Relaxed structures from a DFT study of Cu on C's site in C (Fd-3m)

They can include metastable forms and reference structures, such as a clean host or a free molecule. Learned potentials proposed many of the starting structures, and made any amorphous part.

A periodic cell (C255Cu, net moment 3 μB), relaxed in HSE06:
256
Lattice="-7.0907 7.0907 7.0907 7.0907 -7.0907 7.0907 7.0907 7.0907 -7.0907" pbc="T T T"
C 6.202 6.203 -6.201
C 7.086 5.321 -5.317
C 5.317 7.091 -5.316
C 6.202 4.432 -4.431
C 4.431 6.205 -4.43
C 3.547 3.546 -3.544
C 7.088 3.546 -3.546
C 5.317 5.318 -3.545
C 3.548 7.094 -3.544
C 2.663 2.661 -2.657
C 4.432 4.432 -2.659
C 7.973 4.433 -2.661
C 2.666 6.212 -2.658
C 6.203 6.205 -2.66
C 4.433 7.979 -2.66
C 3.547 1.774 -1.772
C 7.088 1.772 -1.772
C 5.318 3.542 -1.776
C 8.861 3.544 -1.773
C 1.784 3.551 -1.766
C 3.548 5.321 -1.772
C 7.09 5.316 -1.776
C 1.775 7.094 -1.772
C 5.318 7.091 -1.774
C 3.545 8.864 -1.774
C 10.607 1.76 -1.744
C 2.661 0.889 -0.885
C 6.202 0.887 -0.886
C 9.721 0.883 -0.858
C 0.914 2.662 -0.858
C 4.432 2.659 -0.886
C 7.973 2.657 -0.885
C 2.665 4.435 -0.882
C 6.204 4.424 -0.894
C 0.889 6.211 -0.882
C 4.433 6.203 -0.889
C 2.657 7.979 -0.889
C -0.002 0.001 0.002
C 3.545 0.004 -0.002
C 7.086 0 0.003
C 10.629 -0.006 0.012
C 1.786 1.775 0.014
C 5.317 1.773 0
C 8.849 1.771 0.014
C 3.548 3.545 0.003
C 7.09 3.542 -0.002
C 0.005 3.551 0.012
C 1.775 5.321 0.003
C 5.32 5.304 -0.013
C -0.001 7.094 0.003
C 3.546 7.092 -0.001
C 1.758 8.866 -0.013
C 2.655 -0.879 0.883
C 6.202 -0.883 0.886
C 9.745 -0.89 0.894
C 0.887 0.889 0.89
C 4.431 0.888 0.887
C 7.969 0.886 0.895
C 11.52 0.885 0.891
C -0.885 2.661 0.891
C 2.666 2.659 0.895
C 6.203 2.658 0.887
C 9.748 2.657 0.89
C 0.889 4.435 0.894
C 4.433 4.429 0.886
C 7.98 4.425 0.883
C -0.887 6.212 0.895
C 2.66 6.207 0.889
C 6.207 6.176 0.859
C 0.883 7.979 0.886
C 4.433 7.979 0.88
C 2.63 9.753 0.859
C 0.879 11.526 0.883
C 5.33 7.062 1.744
C 3.516 8.876 1.745
C 3.539 -1.761 1.767
C 7.089 -1.771 1.774
C 10.636 -1.775 1.777
C 1.769 0.004 1.773
C 5.317 0.002 1.773
C 8.86 0 1.777
C -0.001 1.774 1.775
C 3.548 1.773 1.777
C 7.087 1.772 1.777
C 10.635 1.772 1.775
C -1.773 3.546 1.775
C 1.775 3.545 1.777
C 5.318 3.544 1.773
C 8.865 3.542 1.773
C -0.001 5.321 1.777
C 3.546 5.316 1.774
C 7.096 5.306 1.767
C -1.773 7.094 1.777
C 1.77 7.092 1.774
C -0.003 8.864 1.773
C -1.774 10.633 1.777
C 1.76 10.642 1.767
C 6.202 -2.652 2.661
C 9.752 -2.658 2.662
C 2.63 -2.631 2.656
C 0.878 -0.879 2.659
C 4.429 -0.882 2.658
C 7.978 -0.883 2.662
C -0.888 0.888 2.66
C 2.658 0.888 2.66
C 6.202 0.887 2.661
C 9.749 0.887 2.661
C -2.658 2.658 2.66
C 0.886 2.659 2.661
C 4.433 2.658 2.661
C 7.976 2.658 2.66
C -0.887 4.432 2.661
C 2.657 4.429 2.662
C 6.205 4.427 2.658
C -2.658 6.205 2.66
C 0.883 6.203 2.662
C 4.433 6.198 2.661
C -0.888 7.979 2.661
C 2.651 7.979 2.661
C -2.659 9.748 2.661
C 0.881 9.751 2.658
C 3.516 -3.517 3.533
C 1.758 -1.759 3.544
C 5.317 -1.768 3.546
C 8.876 -1.759 3.548
C -0.004 0.004 3.545
C 3.545 0.002 3.545
C 7.09 0.002 3.547
C -1.773 1.773 3.546
C 1.772 1.773 3.546
C 5.317 1.773 3.546
C 8.863 1.773 3.546
C -3.542 3.542 3.545
C -0.004 3.542 3.547
C 3.545 3.544 3.547
C 7.09 3.544 3.545
C -1.773 5.318 3.546
C 1.758 5.304 3.548
C 5.317 5.313 3.546
C -3.544 7.091 3.545
C -0.003 7.091 3.547
C -1.773 8.863 3.546
C 1.767 8.863 3.546
C 7.119 -3.517 3.558
C 3.516 7.062 3.558
C 4.433 -2.652 4.43
C 8.004 -2.631 4.435
C 2.657 -0.883 4.43
C 6.205 -0.882 4.434
C 0.886 0.887 4.431
C 4.433 0.887 4.431
C 7.976 0.888 4.432
C -0.888 2.658 4.431
C 2.658 2.658 4.432
C 6.202 2.658 4.431
C 9.749 2.659 4.431
C -2.659 4.432 4.431
C 0.878 4.424 4.432
C 4.429 4.427 4.434
C 7.978 4.429 4.43
C -4.429 6.203 4.43
C -0.888 6.205 4.432
C 2.63 6.176 4.435
C 6.202 6.198 4.43
C -2.659 7.979 4.431
C 0.881 7.975 4.434
C -0.888 9.748 4.431
C 2.651 9.748 4.43
C 6.348 -4.287 4.577
C 4.286 7.833 4.577
C 7.119 -5.306 5.347
C 5.33 -3.517 5.347
C 3.546 -1.771 5.317
C 7.096 -1.761 5.324
C 1.775 0 5.315
C 5.318 0.002 5.319
C -0.001 1.772 5.317
C 3.548 1.772 5.315
C 7.087 1.773 5.315
C -1.774 3.546 5.317
C 1.769 3.542 5.318
C 5.317 3.544 5.319
C 8.86 3.545 5.315
C -3.546 5.321 5.315
C -0.004 5.316 5.318
C 3.539 5.306 5.324
C 7.089 5.316 5.317
C -5.317 7.092 5.317
C -1.774 7.094 5.315
C 1.76 7.085 5.324
C 5.305 7.062 5.347
C 6.202 -6.202 6.212
C 4.433 -4.434 6.212
C 2.66 -2.661 6.203
C 6.207 -2.631 6.233
C 0.889 -0.89 6.198
C 4.433 -0.883 6.206
C -0.885 0.885 6.2
C 2.666 0.886 6.197
C 6.203 0.888 6.205
C -2.661 2.661 6.2
C 0.887 2.657 6.202
C 4.431 2.658 6.205
C 7.969 2.659 6.197
C -4.436 4.435 6.198
C -0.889 4.433 6.202
C 2.655 4.425 6.208
C 6.202 4.429 6.206
C -2.66 6.212 6.197
C 0.879 6.201 6.208
C 4.428 6.176 6.233
C 5.317 -5.318 7.096
C 3.546 -3.546 7.093
C 1.775 -1.776 7.088
C 5.32 -1.759 7.105
C 0.005 -0.006 7.079
C 3.548 0 7.089
C -1.773 1.773 7.087
C 1.786 1.771 7.077
C 5.317 1.773 7.091
C -0.002 3.544 7.089
C 3.545 3.542 7.094
C 7.086 3.545 7.089
C -3.552 3.551 7.079
C -5.322 5.321 7.088
C -1.776 5.332 7.077
C 1.769 5.315 7.094
C 5.315 5.304 7.105
C 0.914 0.883 7.95
C -2.663 4.46 7.95
C 4.433 -2.658 7.98
C 2.665 -0.89 7.974
C 4.432 0.887 7.978
C -0.889 2.657 7.971
C 2.661 2.657 7.976
C 6.202 2.659 7.978
C 0.884 4.43 7.98
C 4.431 4.424 7.985
C 0.028 1.76 8.835
C -1.786 3.574 8.835
C 3.548 -1.775 8.864
C 1.784 -0.006 8.858
C 3.547 1.772 8.864
C 1.774 3.544 8.865
C -0.742 0.742 9.606
C -2.804 2.804 9.606
C 2.666 -2.667 9.75
C 0.914 -0.914 9.747
C 2.663 0.885 9.749
C 0.893 2.657 9.752
C 1.786 -1.786 10.634
C 0.028 -0.029 10.624
Cu -1.773 1.773 10.637
C 1.777 1.773 10.636
C 0.893 0.888 11.521
C 0.884 -0.884 13.293

A periodic cell (C255Cu, charge -1, net moment 2 μB), relaxed in HSE06:
256
Lattice="-7.0907 7.0907 7.0907 7.0907 -7.0907 7.0907 7.0907 7.0907 -7.0907" pbc="T T T"
C 7.089 7.09 -7.086
C 6.202 6.199 -6.197
C 7.087 5.319 -5.315
C 5.316 7.089 -5.314
C 6.204 4.429 -4.429
C 4.431 6.203 -4.428
C 6.201 7.978 -4.43
C 3.545 3.544 -3.543
C 7.091 3.544 -3.545
C 5.318 5.317 -3.544
C 3.547 7.093 -3.544
C 5.316 8.863 -3.545
C 2.659 2.66 -2.658
C 4.432 4.431 -2.658
C 7.977 4.432 -2.661
C 2.664 6.211 -2.659
C 6.203 6.204 -2.659
C 4.432 7.978 -2.659
C 3.545 1.775 -1.773
C 7.091 1.773 -1.773
C 1.778 3.55 -1.768
C 5.319 3.542 -1.776
C 8.869 3.541 -1.777
C 3.547 5.32 -1.772
C 7.091 5.315 -1.775
C 1.774 7.094 -1.773
C 5.318 7.091 -1.774
C 3.544 8.865 -1.775
C 10.617 1.742 -1.738
C 2.659 0.89 -0.886
C 6.204 0.889 -0.888
C 9.723 0.883 -0.855
C 13.29 0.879 -0.876
C 0.907 2.658 -0.862
C 4.432 2.659 -0.887
C 7.977 2.657 -0.886
C 11.523 2.652 -0.88
C 2.662 4.434 -0.883
C 6.204 4.425 -0.893
C 0.888 6.21 -0.883
C 4.432 6.204 -0.888
C 2.657 7.98 -0.889
C 3.544 0.007 -0.005
C 7.087 0.002 0.002
C 10.63 -0.012 0.017
C 1.783 1.775 0.012
C 5.318 1.774 -0.001
C 8.849 1.768 0.016
C 12.408 1.769 0.005
C 0.003 3.549 0.009
C 3.547 3.546 0.002
C 7.091 3.542 -0.003
C 10.638 3.542 0.001
C 1.775 5.321 0.003
C 5.319 5.307 -0.011
C 0 7.094 0.003
C 3.547 7.094 0
C 1.758 8.868 -0.016
C 2.655 -0.877 0.881
C 6.202 -0.879 0.881
C 9.745 -0.891 0.896
C 0.886 0.888 0.89
C 4.431 0.889 0.885
C 7.968 0.887 0.895
C 11.52 0.883 0.893
C -0.886 2.659 0.89
C 2.664 2.659 0.893
C 6.204 2.659 0.886
C 9.748 2.657 0.89
C 0.888 4.435 0.892
C 4.432 4.43 0.886
C 7.979 4.426 0.884
C -0.887 6.211 0.893
C 2.662 6.207 0.89
C 6.203 6.182 0.865
C 0.886 7.979 0.886
C 4.433 7.984 0.881
C -0.887 9.747 0.889
C 2.632 9.753 0.855
C 0.88 11.525 0.884
C 3.526 8.894 1.738
C 3.539 -1.756 1.761
C 7.089 -1.768 1.772
C 10.634 -1.778 1.78
C 1.769 0.005 1.773
C 5.316 0.004 1.771
C 8.86 0 1.778
C -0.001 1.773 1.775
C 3.547 1.774 1.776
C 7.086 1.772 1.777
C 10.635 1.771 1.775
C -1.773 3.545 1.774
C 1.774 3.545 1.776
C 5.318 3.544 1.773
C 8.865 3.542 1.773
C 0 5.321 1.776
C 3.547 5.317 1.776
C 7.094 5.309 1.769
C -1.772 7.094 1.776
C 1.778 7.095 1.777
C 5.33 7.071 1.753
C 0.001 8.864 1.774
C -1.774 10.628 1.781
C 1.763 10.643 1.766
C 9.75 -2.659 2.663
C 2.632 -2.628 2.656
C 6.2 -2.649 2.652
C 0.877 -0.878 2.66
C 4.429 -0.88 2.655
C 7.977 -0.883 2.661
C 2.658 0.888 2.66
C 6.201 0.888 2.66
C 9.749 0.887 2.661
C -2.659 2.658 2.66
C 0.885 2.658 2.66
C 4.432 2.658 2.66
C 7.976 2.658 2.66
C -0.887 4.432 2.66
C 2.657 4.429 2.662
C 6.204 4.428 2.659
C -2.659 6.205 2.659
C 0.886 6.204 2.662
C 4.433 6.199 2.666
C 7.997 6.181 2.661
C -0.886 7.978 2.661
C 2.667 7.984 2.666
C -2.659 9.746 2.663
C 0.887 9.751 2.658
C 3.526 -3.511 3.515
C 1.758 -1.757 3.541
C 5.318 -1.768 3.542
C 8.873 -1.761 3.548
C -0.005 0.004 3.545
C 3.544 0.002 3.544
C 7.089 0.002 3.546
C 1.772 1.773 3.546
C 5.316 1.773 3.546
C 8.862 1.773 3.546
C -3.543 3.543 3.544
C -0.005 3.541 3.546
C 3.544 3.543 3.547
C 7.089 3.543 3.545
C -1.773 5.319 3.544
C 5.318 5.313 3.549
C 8.873 5.306 3.543
C 0.001 7.092 3.546
C 7.108 7.067 3.535
C -1.773 8.863 3.546
C 1.777 8.863 3.546
Cu 5.228 8.863 3.546
C 7.108 -3.522 3.556
C 1.758 5.302 3.55
C 3.526 7.056 3.576
C 4.433 -2.653 4.425
C 7.997 -2.635 4.431
C 2.657 -0.883 4.43
C 6.204 -0.883 4.432
C 0.885 0.887 4.431
C 4.432 0.887 4.431
C 7.976 0.887 4.431
C -0.889 2.658 4.43
C 2.658 2.657 4.432
C 6.201 2.657 4.431
C 9.749 2.659 4.43
C -2.66 4.433 4.429
C 0.877 4.423 4.431
C 4.429 4.426 4.436
C 7.977 4.428 4.431
C -0.887 6.207 4.429
C 2.632 6.173 4.435
C 6.2 6.194 4.439
C -2.659 7.981 4.428
C 0.887 7.976 4.433
C -0.886 9.748 4.431
C 2.667 9.743 4.426
C 6.328 -4.313 4.55
C 4.317 7.8 4.609
C 7.108 -5.308 5.342
C 5.33 -3.525 5.338
C 3.547 -1.772 5.315
C 7.094 -1.764 5.322
C 1.774 0 5.315
C 5.318 0.001 5.318
C -0.001 1.772 5.316
C 3.547 1.771 5.316
C 7.086 1.773 5.314
C -1.774 3.547 5.315
C 1.769 3.54 5.318
C 5.316 3.542 5.32
C 8.86 3.545 5.313
C -3.547 5.324 5.311
C -0.004 5.317 5.316
C 3.54 5.301 5.33
C 7.089 5.313 5.319
C -1.774 7.099 5.31
C 1.763 7.084 5.325
C 5.297 7.034 5.375
C 2.662 -2.662 6.202
C 6.203 -2.637 6.227
C 0.888 -0.889 6.199
C 4.432 -0.884 6.205
C -0.886 0.886 6.201
C 2.664 0.886 6.198
C 6.203 0.887 6.205
C -2.662 2.663 6.199
C 0.886 2.658 6.201
C 4.431 2.656 6.206
C 7.968 2.658 6.196
C -4.436 4.437 6.195
C -0.889 4.437 6.198
C 2.655 4.422 6.21
C 6.202 4.425 6.21
C -2.659 6.22 6.189
C 0.88 6.202 6.207
C 7.973 6.205 6.204
C 4.434 6.158 6.251
C 1.775 -1.776 7.088
C 5.319 -1.761 7.102
C 0.003 -0.004 7.082
C 3.547 0 7.089
C -1.773 1.776 7.086
C 1.783 1.77 7.079
C 5.318 1.771 7.092
C -0.002 3.546 7.086
C 3.544 3.538 7.097
C 7.087 3.543 7.09
C -3.551 3.557 7.074
C -5.322 5.322 7.087
C -1.777 5.344 7.065
C 1.769 5.314 7.095
C 5.314 5.292 7.117
C -2.657 4.478 7.931
C 4.432 -2.658 7.979
C 2.662 -0.889 7.975
C 0.907 0.888 7.954
C 4.432 0.886 7.978
C -0.891 2.666 7.967
C 2.659 2.656 7.978
C 0.883 4.431 7.978
C 4.431 4.416 7.993
C 0.018 1.763 8.84
C -1.793 3.602 8.807
C 3.547 -1.775 8.863
C 1.778 -0.004 8.859
C 3.545 1.771 8.865
C 1.77 3.543 8.866
C -0.763 0.768 9.632
C -2.774 2.836 9.573
C 2.659 0.885 9.749
C 2.664 -2.666 9.75
C 0.886 2.658 9.751
C 3.545 0.001 10.634
C 1.771 1.773 10.636
C 2.659 -0.886 11.519
C 0.886 0.888 11.521
C 1.77 0.002 12.407

A periodic cell (C255Cu, charge -2, net moment 1 μB), relaxed in HSE06:
256
Lattice="-7.0907 7.0907 7.0907 7.0907 -7.0907 7.0907 7.0907 7.0907 -7.0907" pbc="T T T"
C 6.209 6.21 -6.209
C 7.092 5.318 -5.318
C 5.317 7.093 -5.318
C 6.206 4.434 -4.433
C 9.749 4.429 -4.428
C 4.434 6.207 -4.433
C 4.428 9.749 -4.428
C 7.09 3.545 -3.545
C 10.632 3.548 -3.544
C 3.564 3.565 -3.542
C 5.323 5.324 -3.545
C 3.544 7.091 -3.545
C 3.547 10.633 -3.544
C 2.674 2.674 -2.671
C 9.748 2.659 -2.659
C 4.442 4.442 -2.662
C 7.976 4.431 -2.66
C 6.206 6.207 -2.661
C 4.431 7.976 -2.66
C 2.658 9.749 -2.659
C 10.634 1.775 -1.772
C 5.319 3.545 -1.775
C 8.862 3.545 -1.774
C 3.544 5.319 -1.775
C 7.09 5.318 -1.775
C 5.317 7.09 -1.775
C 3.544 8.862 -1.774
C 1.774 10.634 -1.772
C 2.698 0.859 -0.853
C 9.749 0.887 -0.887
C 0.858 2.698 -0.853
C 4.431 2.655 -0.888
C 7.975 2.653 -0.893
C 11.51 2.668 -0.882
C 2.655 4.432 -0.888
C 6.203 4.427 -0.892
C 9.744 4.435 -0.887
C 4.427 6.203 -0.892
C 7.975 6.204 -0.888
C 2.652 7.976 -0.893
C 6.203 7.975 -0.888
C 0.887 9.75 -0.887
C 4.435 9.745 -0.887
C 2.667 11.511 -0.882
C 0.007 0.008 -0.005
C 3.582 0.003 0.036
C 7.092 0 0
C 10.635 0.002 0
C 1.771 1.771 0
C 5.321 1.769 0.003
C 8.863 1.771 -0.001
C 12.382 1.774 0.026
C 3.542 3.542 -0.002
C 7.091 3.533 -0.012
C 10.629 3.549 0.003
C 0.003 3.582 0.036
C 1.769 5.322 0.003
C 5.313 5.314 -0.009
C 8.86 5.315 -0.004
C -0.001 7.093 0
C 3.532 7.092 -0.012
C 7.088 7.088 -0.004
C 1.771 8.863 -0.001
C 5.315 8.86 -0.004
C 0.002 10.636 0
C 3.548 10.629 0.003
C 1.773 12.383 0.026
C 2.667 -0.891 0.898
C 6.21 -0.887 0.891
C 9.75 -0.884 0.884
C 0.888 0.888 0.885
C 4.452 0.881 0.907
C 7.977 0.886 0.886
C 11.507 0.891 0.901
C -0.892 2.668 0.898
C 2.656 2.656 0.886
C 6.204 2.654 0.883
C 9.745 2.659 0.889
C 4.427 4.428 0.882
C 7.972 4.411 0.865
C 0.881 4.453 0.907
C -0.888 6.21 0.891
C 2.653 6.205 0.883
C 6.196 6.197 0.872
C 0.885 7.978 0.886
C 4.41 7.972 0.865
C 2.658 9.746 0.889
C -0.884 9.751 0.884
C 0.891 11.508 0.901
C 7.093 5.282 1.735
C 5.282 7.094 1.735
C 3.548 -1.776 1.779
C 7.092 -1.771 1.773
C 10.638 -1.769 1.77
C 1.774 -0.001 1.774
C 5.33 0.001 1.785
C 8.863 0 1.773
C -0.001 1.775 1.774
C 3.547 1.771 1.776
C 7.092 1.771 1.773
C 10.627 1.771 1.781
C -1.776 3.549 1.779
C 1.77 3.548 1.776
C 5.315 3.538 1.769
C 8.861 3.542 1.77
C 0.001 5.33 1.785
C 3.538 5.315 1.769
C -1.772 7.093 1.773
C 1.771 7.092 1.773
C 0 8.863 1.773
C 3.541 8.861 1.77
C -1.769 10.638 1.77
C 1.771 10.628 1.781
C 7.949 6.171 2.62
C 6.17 7.949 2.62
C 6.206 -2.659 2.663
C 9.752 -2.653 2.656
C 0.887 -0.886 2.659
C 4.435 -0.886 2.664
C 7.978 -0.886 2.66
C -0.886 0.887 2.659
C 2.658 0.886 2.66
C 6.21 0.885 2.665
C 9.745 0.887 2.663
C 0.885 2.659 2.66
C 4.428 2.655 2.659
C 7.976 2.658 2.659
C -0.886 4.435 2.664
C 2.655 4.429 2.659
C 6.199 4.42 2.65
C 9.746 4.432 2.662
C -2.659 6.206 2.663
C 0.885 6.211 2.665
C 4.42 6.199 2.65
C -0.887 7.978 2.66
C 2.658 7.976 2.659
C 0.887 9.745 2.663
C 4.431 9.747 2.662
C -2.653 9.753 2.656
C 6.952 6.952 3.37
C 1.771 -1.772 3.545
C 5.315 -1.769 3.548
C 8.863 -1.772 3.545
C 0 0.001 3.545
C 3.544 0.002 3.547
C 7.092 0.001 3.548
C -1.772 1.771 3.546
C 1.77 1.771 3.546
C 5.318 1.772 3.547
C 8.861 1.772 3.547
C 0.001 3.544 3.547
C 3.536 3.537 3.546
C 7.09 3.544 3.543
C -1.769 5.315 3.548
C 1.772 5.319 3.547
C 5.291 5.292 3.544
C 8.862 5.318 3.546
C 0 7.093 3.548
C 3.543 7.09 3.543
C -1.772 8.863 3.545
C 1.771 8.862 3.547
C 5.317 8.862 3.546
C 7.087 -3.543 3.551
C -3.543 7.087 3.551
C 7.975 -2.658 4.433
C 4.41 -2.638 4.437
C 2.652 -0.88 4.433
C 6.203 -0.885 4.434
C 9.748 -0.886 4.43
C 0.885 0.886 4.431
C 4.431 0.887 4.432
C 7.976 0.887 4.432
C -0.881 2.653 4.433
C 2.654 2.655 4.431
C 6.204 2.659 4.431
C -2.638 4.411 4.437
C 0.887 4.431 4.432
C 4.417 4.417 4.426
C 7.979 4.433 4.429
C -0.885 6.204 4.434
C 2.659 6.205 4.431
C 6.183 6.184 4.398
C -2.658 7.975 4.433
C 0.886 7.976 4.432
C 4.433 7.979 4.429
C -0.887 9.749 4.43
C 6.17 -4.393 4.459
C -4.393 6.171 4.459
C 5.282 -3.508 5.315
C 8.857 -3.543 5.321
C 3.532 -1.76 5.317
C 7.088 -1.769 5.32
C 1.769 0.002 5.317
C 5.317 0.002 5.318
C 8.86 0.001 5.316
C 0.002 1.77 5.317
C 3.544 1.773 5.318
C 7.091 1.773 5.317
C -1.761 3.533 5.317
C 1.772 3.545 5.318
C 5.317 3.545 5.316
C -3.509 5.282 5.315
C 0.001 5.317 5.318
C 3.544 5.318 5.316
C 7.098 5.323 5.31
C -1.769 7.088 5.32
C 1.772 7.092 5.317
C 5.322 7.098 5.31
C -3.543 8.857 5.321
C 0 8.86 5.316
C 6.951 -5.143 5.456
C -5.143 6.953 5.456
C 6.183 -6.171 6.225
C 6.196 -2.644 6.212
C 4.427 -0.881 6.205
C 7.975 -0.885 6.205
C 2.657 0.888 6.204
C 6.206 0.888 6.202
C 0.887 2.658 6.204
C 4.434 2.66 6.202
C -0.881 4.427 6.205
C 2.659 4.434 6.202
C 6.209 4.436 6.199
C -6.172 6.184 6.224
C -2.645 6.196 6.212
C 0.888 6.207 6.202
C 4.436 6.21 6.199
C -0.885 7.975 6.205
C 5.313 -1.764 7.095
C 3.544 0.002 7.089
C 1.772 1.773 7.089
C 5.323 1.773 7.085
C 0.001 3.545 7.089
C 3.547 3.548 7.087
C -1.765 5.314 7.095
C 1.772 5.324 7.085
C 5.322 5.323 7.086
C 4.427 -2.655 7.981
C 2.655 -0.885 7.977
C 0.884 0.885 7.976
C 4.442 0.889 7.967
C -0.885 2.655 7.977
C 2.662 2.662 7.971
C -2.656 4.428 7.981
C 0.889 4.442 7.967
C 4.435 4.435 7.973
C 3.564 1.769 8.844
C 1.768 3.565 8.844
C 3.542 -1.771 8.866
C 1.766 -0.003 8.86
C -0.004 1.767 8.86
C -1.771 3.542 8.866
C 2.674 0.898 9.734
C 0.897 2.674 9.734
C 1.879 1.879 10.53
Cu 0.847 0.848 11.561
